Relaxed structures: Im-3m Mo(110) on P63/mmc YCuO2(10-10)

11 cells of Mo(110) on 2 of YCuO2(10-10), with [3-3-1] along [1-210]; the film is strained by +3.6% and −0.1% in the plane and −1.3% along its normal. The learned potential PET-MAD placed the film on the substrate, for up to three pairs of terminations. DFT then relaxed up to 6 Å on each side of the interface, with the rest of the substrate held and the rest of the film rigid, and the same atoms of each slab alone.

The interface (Cu24Mo66O48Y24), relaxed in r2SCAN+rVV10:
162
Lattice="7.0377 0 0 0 11.3472 0 0 0 43.2" pbc="T T F"
O 0.004 1.032 6.703
O 3.523 1.032 6.703
Cu 0.005 2.835 6.736
Cu 3.523 2.835 6.736
O 3.514 4.636 6.706
O 7.033 4.636 6.706
Y 1.762 0.182 7.63
Y 5.281 0.182 7.63
Y 1.755 5.492 7.631
Y 5.274 5.492 7.631
O 3.517 6.703 8.602
O 7.036 6.703 8.602
O 0.005 10.316 8.603
O 3.523 10.316 8.603
Cu 0.002 8.51 8.694
Cu 3.521 8.51 8.694
O 1.761 1.027 9.664
O 5.28 1.027 9.664
Cu 1.76 2.837 9.655
Cu 5.279 2.837 9.655
O 1.759 4.646 9.665
O 5.278 4.646 9.665
Y 0.001 11.309 10.65
Y 3.52 11.309 10.65
Y 3.518 5.713 10.65
Y 7.037 5.713 10.65
O 1.759 6.698 11.669
O 5.278 6.698 11.669
Cu 1.759 8.51 11.669
Cu 5.278 8.51 11.669
O 1.759 10.323 11.669
O 5.278 10.323 11.669
O 0 1.024 12.685
O 3.519 1.024 12.685
Cu 0 2.837 12.685
Cu 3.519 2.837 12.685
O 0 4.649 12.685
O 3.519 4.649 12.685
Y 1.759 0 13.701
Y 5.278 0 13.701
Y 1.759 5.674 13.701
Y 5.278 5.674 13.701
O 0 6.698 14.717
O 3.519 6.698 14.717
Cu 0 8.51 14.717
Cu 3.519 8.51 14.717
O 0 10.323 14.717
O 3.519 10.323 14.717
O 1.759 1.024 15.733
O 5.278 1.024 15.733
Cu 1.759 2.837 15.733
Cu 5.278 2.837 15.733
O 1.759 4.649 15.733
O 5.278 4.649 15.733
Y 0 0 16.748
Y 3.519 0 16.748
Y 0 5.674 16.748
Y 3.519 5.674 16.748
O 1.759 6.698 17.764
O 5.278 6.698 17.764
Cu 1.759 8.51 17.764
Cu 5.278 8.51 17.764
O 1.759 10.323 17.764
O 5.278 10.323 17.764
O 0.019 1.021 18.786
O 3.543 1.022 18.794
Cu 0 2.838 18.799
Cu 3.519 2.838 18.789
O 3.495 4.653 18.795
O 7.019 4.654 18.787
Y 1.729 5.707 19.805
Y 5.255 5.704 19.797
Y 1.784 11.319 19.797
Y 5.31 11.316 19.804
O 3.491 6.684 20.875
O 7.001 6.713 20.861
Cu 0 8.512 20.894
O 0.037 10.311 20.863
O 3.547 10.341 20.877
Cu 3.519 8.513 21.055
O 1.751 1.024 21.771
O 5.402 1.069 21.769
Cu 1.651 2.819 21.803
Cu 5.388 2.861 21.803
O 1.637 4.611 21.773
O 5.287 4.656 21.775
Y 3.595 0.256 22.797
Y 3.444 5.427 22.798
Y 0.067 0.021 22.875
Y 6.972 5.661 22.876
O 1.809 6.747 23.515
Cu 4.946 8.464 23.539
Cu 2.092 8.567 23.54
O 5.229 10.285 23.517
O 5.104 6.627 23.913
O 1.936 10.406 23.913
Mo 1.607 6.477 25.594
Mo 5.435 10.561 25.595
Mo 4.761 2.326 25.669
Mo 2.279 3.365 25.67
Mo 6.157 7.439 25.736
Mo 0.883 9.599 25.735
Mo 2.84 0.264 25.768
Mo 0.241 1.363 25.818
Mo 6.799 4.327 25.819
Mo 4.2 5.428 25.768
Mo 3.52 8.519 25.886
Mo 2.566 1.83 27.845
Mo 4.474 3.862 27.846
Mo 5.087 0.79 27.858
Mo 0.001 2.846 27.866
Mo 1.953 4.902 27.859
Mo 6.446 5.951 27.86
Mo 3.841 6.966 27.857
Mo 1.271 8.002 27.878
Mo 5.769 9.037 27.878
Mo 3.199 10.073 27.857
Mo 0.594 11.088 27.86
Mo 6.076 7.484 30.05
Mo 0.964 9.555 30.05
Mo 2.865 0.271 30.055
Mo 0.31 1.298 30.063
Mo 4.798 2.327 30.052
Mo 2.242 3.364 30.052
Mo 6.73 4.394 30.063
Mo 4.175 5.421 30.055
Mo 1.609 6.456 30.056
Mo 3.52 8.519 30.058
Mo 5.431 10.583 30.056
Mo 5.12 0.783 32.252
Mo 2.56 1.815 32.252
Mo 0.001 2.846 32.252
Mo 4.48 3.878 32.252
Mo 1.921 4.909 32.252
Mo 6.399 5.941 32.252
Mo 3.84 6.972 32.252
Mo 1.281 8.004 32.252
Mo 5.759 9.036 32.252
Mo 3.2 10.067 32.252
Mo 0.641 11.099 32.252
Mo 2.883 0.264 34.466
Mo 0.324 1.296 34.466
Mo 4.802 2.327 34.466
Mo 2.243 3.359 34.466
Mo 6.722 4.391 34.466
Mo 4.163 5.422 34.466
Mo 1.603 6.454 34.466
Mo 6.082 7.485 34.466
Mo 3.523 8.517 34.466
Mo 0.964 9.548 34.466
Mo 5.442 10.58 34.466
Mo 5.121 0.783 36.531
Mo 2.561 1.815 36.531
Mo 0.002 2.846 36.531
Mo 4.481 3.878 36.531
Mo 1.922 4.909 36.531
Mo 6.4 5.941 36.531
Mo 3.841 6.973 36.531
Mo 1.282 8.004 36.531
Mo 5.76 9.036 36.531
Mo 3.201 10.067 36.531
Mo 0.642 11.099 36.531

The strained slab of Im-3m Mo(110) alone (Mo66), relaxed in r2SCAN+rVV10:
66
Lattice="7.0377 0 0 0 11.3472 0 0 0 24" pbc="T T F"
Mo 2.876 0.274 6.605
Mo 0.317 1.306 6.605
Mo 4.795 2.337 6.605
Mo 2.236 3.369 6.605
Mo 6.715 4.4 6.605
Mo 4.155 5.432 6.605
Mo 1.596 6.464 6.605
Mo 6.075 7.495 6.605
Mo 3.516 8.527 6.605
Mo 0.956 9.558 6.605
Mo 5.435 10.59 6.605
Mo 5.115 0.79 8.684
Mo 2.556 1.822 8.684
Mo 7.035 2.854 8.684
Mo 4.475 3.885 8.684
Mo 1.916 4.917 8.684
Mo 6.395 5.948 8.684
Mo 3.836 6.98 8.684
Mo 1.276 8.011 8.684
Mo 5.755 9.043 8.684
Mo 3.196 10.075 8.684
Mo 0.637 11.106 8.684
Mo 2.875 0.274 10.893
Mo 0.316 1.306 10.893
Mo 4.795 2.337 10.893
Mo 2.236 3.369 10.893
Mo 6.714 4.401 10.893
Mo 4.155 5.432 10.893
Mo 1.596 6.464 10.893
Mo 6.074 7.495 10.893
Mo 3.515 8.527 10.893
Mo 0.956 9.559 10.893
Mo 5.434 10.59 10.893
Mo 5.115 0.791 13.082
Mo 2.556 1.822 13.082
Mo 7.034 2.854 13.082
Mo 4.475 3.886 13.082
Mo 1.916 4.917 13.082
Mo 6.394 5.949 13.082
Mo 3.835 6.98 13.082
Mo 1.276 8.012 13.082
Mo 5.755 9.043 13.082
Mo 3.196 10.075 13.082
Mo 0.636 11.107 13.082
Mo 2.878 0.272 15.297
Mo 0.319 1.304 15.297
Mo 4.798 2.335 15.297
Mo 2.239 3.367 15.297
Mo 6.717 4.398 15.297
Mo 4.158 5.43 15.297
Mo 1.599 6.461 15.297
Mo 6.077 7.493 15.297
Mo 3.518 8.524 15.297
Mo 0.959 9.556 15.297
Mo 5.437 10.588 15.297
Mo 5.116 0.791 17.362
Mo 2.557 1.823 17.362
Mo 7.035 2.854 17.362
Mo 4.476 3.886 17.362
Mo 1.917 4.917 17.362
Mo 6.396 5.949 17.362
Mo 3.836 6.98 17.362
Mo 1.277 8.012 17.362
Mo 5.756 9.043 17.362
Mo 3.196 10.075 17.362
Mo 0.637 11.107 17.362
